Relaxed crystal structures

PbLu2F8 (C2/m), relaxed in r2SCAN:
{"group": "C2/m", "cell": {"a": 6.822, "b": 10.165, "c": 4.18, "beta": 100.9}, "sites": [["Pb", "2a", 0, 0, 0], ["Lu", "4h", 0, 0.3223, 0.5], ["F", "8j", 0.1894, 0.138, 0.5707], ["F", "4i", 0.3866, 0, 0.2148], ["F", "4g", 0, 0.254, 0]]}

Lu2HgF8 (C2/m), relaxed in r2SCAN:
{"group": "C2/m", "cell": {"a": 6.728, "b": 9.804, "c": 4.208, "beta": 103.44}, "sites": [["Hg", "2a", 0, 0, 0], ["Lu", "4h", 0, 0.3176, 0.5], ["F", "8j", 0.1961, 0.1348, 0.5869], ["F", "4i", 0.376, 0, 0.2019], ["F", "4g", 0, 0.235, 0]]}

Lu2HgF8 (Cm), relaxed in r2SCAN:
{"group": "Cm", "cell": {"a": 6.779, "b": 9.864, "c": 4.218, "beta": 104.18}, "sites": [["Lu", "4b", 0, 0.1814, 0], ["Hg", "2a", 0.4916, 0, 0.6042], ["F", "2a", 0.1266, 0, 0.2955], ["F", "2a", 0.8791, 0, 0.7034], ["F", "4b", 0.1933, 0.3647, 0.0682], ["F", "4b", 0.3004, 0.1365, 0.9034], ["F", "4b", 0.4942, 0.2364, 0.4937]]}

Bi2HgF8 (R-3m), relaxed in r2SCAN:
{"group": "R-3m", "cell": {"a": 4.077, "c": 30.702}, "sites": [["Hg", "3a", 0, 0, 0], ["Bi", "6c", 0, 0, 0.225], ["F", "6c", 0, 0, 0.0712], ["F", "6c", 0, 0, 0.1499], ["F", "6c", 0, 0, 0.3037], ["F", "6c", 0, 0, 0.4427]]}

Bi2HgF8 (C2/m), relaxed in r2SCAN:
{"group": "C2/m", "cell": {"a": 7.011, "b": 4.2, "c": 10.601, "beta": 104.22}, "sites": [["Bi", "4i", 0.1744, 0, 0.6773], ["Hg", "2a", 0, 0, 0], ["F", "4i", 0.0753, 0, 0.2126], ["F", "4i", 0.1435, 0, 0.4503], ["F", "4i", 0.2977, 0, 0.9123], ["F", "4i", 0.4547, 0, 0.3248]]}

Tl2HgF8 (Cm), relaxed in PBEsol:
{"group": "Cm", "cell": {"a": 6.817, "b": 9.774, "c": 4.424, "beta": 104.93}, "sites": [["Tl", "4b", 0, 0.1837, 0], ["Hg", "2a", 0.493, 0, 0.5865], ["F", "2a", 0.1215, 0, 0.2958], ["F", "2a", 0.8798, 0, 0.7019], ["F", "4b", 0.1976, 0.3674, 0.0815], ["F", "4b", 0.298, 0.1331, 0.8968], ["F", "4b", 0.4962, 0.2207, 0.496]]}
